Relaxed surfaces of Gd2Ti2O7 (Fd-3m)

Miller indices refer to the conventional cell with roughly a = 10.2 Å. A slab's termination, or an adsorbate's site, needn't be the most stable one. Unless it was free, the lattice is the bulk crystal's, which may come from another functional.

A (110) slab (12 Gd, 42 O and 12 Ti atoms), relaxed in r2SCAN:
66
Lattice="7.1967 0 0 0 10.1777 0 0 0 26.8582" pbc="T T F"
O 0.272 6.42 7.805
O 3.324 6.418 7.804
Gd 5.4 7.902 8.109
Ti 1.8 7.403 8.188
O 0.366 8.933 8.406
O 3.233 8.931 8.406
O 5.398 9.585 9.674
O 5.397 3.592 9.798
O 1.799 3.906 9.762
Gd 0.011 5.136 9.79
Gd 3.587 5.137 9.79
O 5.397 6.57 9.779
O 1.8 0.658 9.864
O 1.799 6.824 9.904
Ti 0.107 9.955 9.936
Ti 3.492 9.955 9.936
O 3.954 1.295 11.156
O 6.841 1.295 11.156
O 0.301 8.845 11.343
O 3.298 8.845 11.343
Gd 1.799 2.455 11.372
Ti 5.398 2.592 11.366
Gd 5.398 7.526 11.744
Ti 1.8 7.457 11.772
O 3.923 3.767 11.971
O 6.873 3.767 11.97
O 0.32 6.321 11.955
O 3.279 6.321 11.954
Gd 3.7 0.233 13.431
Gd 7.096 0.233 13.431
O 1.799 1.376 13.429
O 5.398 1.722 13.43
O 1.799 4.43 13.428
Ti 3.613 4.892 13.429
Ti 7.184 4.892 13.429
O 5.398 5.865 13.428
O 1.799 8.329 13.431
O 5.398 8.957 13.429
O 3.923 3.767 14.887
O 6.873 3.767 14.887
O 0.32 6.32 14.904
O 3.278 6.32 14.904
Ti 1.799 7.457 15.089
Gd 5.398 7.521 15.11
Gd 1.799 2.456 15.486
Ti 5.398 2.591 15.491
O 0.298 8.844 15.519
O 3.3 8.844 15.518
O 3.953 1.295 15.701
O 6.842 1.295 15.701
Ti 0.106 9.955 16.926
Ti 3.492 9.956 16.925
O 1.799 0.659 16.996
O 1.799 6.824 16.955
O 5.398 3.592 17.06
O 1.8 3.907 17.095
Gd 0.011 5.136 17.068
Gd 3.589 5.136 17.069
O 5.399 6.572 17.079
O 5.397 9.596 17.195
O 0.367 8.929 18.453
O 3.232 8.932 18.453
Ti 1.799 7.402 18.672
Gd 5.393 7.902 18.75
O 0.276 6.416 19.055
O 3.328 6.42 19.053

A (331) slab (20 Gd, 70 O and 20 Ti atoms), relaxed in r2SCAN with the first 43 atoms held:
110
Lattice="7.1967 0 0 3.5984 15.6849 0 0 0 27.4979" pbc="T T F"
Ti 3.598 4.953 11.595
Ti 7.197 4.953 11.595
Ti 5.398 12.796 11.595
Gd 8.996 12.796 11.595
O 1.799 4.185 11.776
O 3.94 11.636 12.219
O 6.855 11.636 12.219
O 5.398 1.708 12.36
O 1.799 1.238 12.471
O 3.257 6.526 12.722
O 7.538 6.526 12.722
Gd 0 0 12.763
Gd 3.598 0 12.763
Ti 1.799 7.842 12.763
Gd 5.398 7.842 12.763
O 3.257 9.159 12.803
O 7.538 9.159 12.803
O 8.996 14.447 13.054
O 5.398 13.976 13.165
O 3.94 4.049 13.306
O 6.855 4.049 13.306
O 8.996 11.5 13.749
Gd 1.799 2.889 13.93
Ti 5.398 2.889 13.93
Ti 3.598 10.732 13.93
Ti 7.197 10.732 13.93
O 5.398 9.964 14.111
O 3.94 1.729 14.554
O 6.855 1.729 14.554
O 1.799 7.487 14.695
O 5.398 7.017 14.806
Gd 3.598 5.779 15.097
Gd 7.197 5.779 15.097
O 3.94 12.304 15.057
O 6.855 12.304 15.057
Ti 5.398 13.621 15.097
Gd 8.996 13.621 15.097
O 3.94 14.938 15.138
O 6.855 14.938 15.138
O 1.799 4.54 15.389
O 5.398 4.07 15.5
O 3.257 9.828 15.641
O 7.538 9.828 15.641
O 5.397 5.482 7.795
O 1.799 5.854 7.764
Gd 3.536 4.406 8.265
Gd 7.26 4.408 8.265
O 5.397 2.592 8.441
O 1.798 3 8.381
O 3.355 8.269 8.788
O 7.44 8.269 8.788
O 5.397 14.969 8.814
O 8.996 14.522 8.976
Ti 1.799 7.238 9.069
Gd 5.396 7.1 9.26
Ti 3.606 14.927 9.432
Ti 7.189 14.927 9.432
O 3.256 5.877 9.961
O 7.54 5.877 9.962
O 8.996 11.221 10.137
O 5.396 11.742 10.115
O 3.788 0.811 10.231
O 7.007 0.811 10.231
Ti 5.397 2.241 10.155
Gd 1.799 2.273 10.384
O 3.936 3.394 10.456
O 6.859 3.394 10.455
Gd 3.531 9.908 10.458
Gd 7.268 9.904 10.459
O 5.398 8.741 10.799
O 8.996 8.238 10.902
O 3.785 14.016 10.981
O 7.009 14.015 10.981
O 5.398 5.697 11.455
O 1.799 1.683 16.105
Gd 5.397 8.845 16.138
Ti 8.996 8.774 16.112
Ti 3.558 0.832 16.329
Ti 7.237 0.832 16.329
O 5.397 0.08 16.495
O 3.294 7.537 16.851
O 7.502 7.538 16.851
O 5.398 13.071 17.122
Ti 5.398 3.672 17.244
O 8.996 12.887 17.281
O 3.967 2.458 17.392
O 6.828 2.458 17.392
Gd 1.799 3.638 17.477
O 3.97 4.994 17.562
O 6.824 4.994 17.56
O 8.996 9.888 17.839
O 5.398 10.164 17.929
Gd 3.593 11.628 17.92
Gd 7.203 11.627 17.918
O 4.036 15.608 17.898
O 6.759 15.609 17.899
Ti 3.486 6.663 18.43
Ti 7.307 6.664 18.43
Ti 5.398 14.254 18.506
Gd 8.994 14.696 18.48
O 5.397 7.111 18.641
O 1.798 5.75 18.683
O 3.847 13.459 19.225
O 6.951 13.459 19.223
Ti 8.995 9.455 19.621
O 3.207 7.936 19.746
O 7.587 7.937 19.745
Gd 5.396 9.057 19.809
O 3.328 10.474 19.904
O 7.469 10.475 19.904
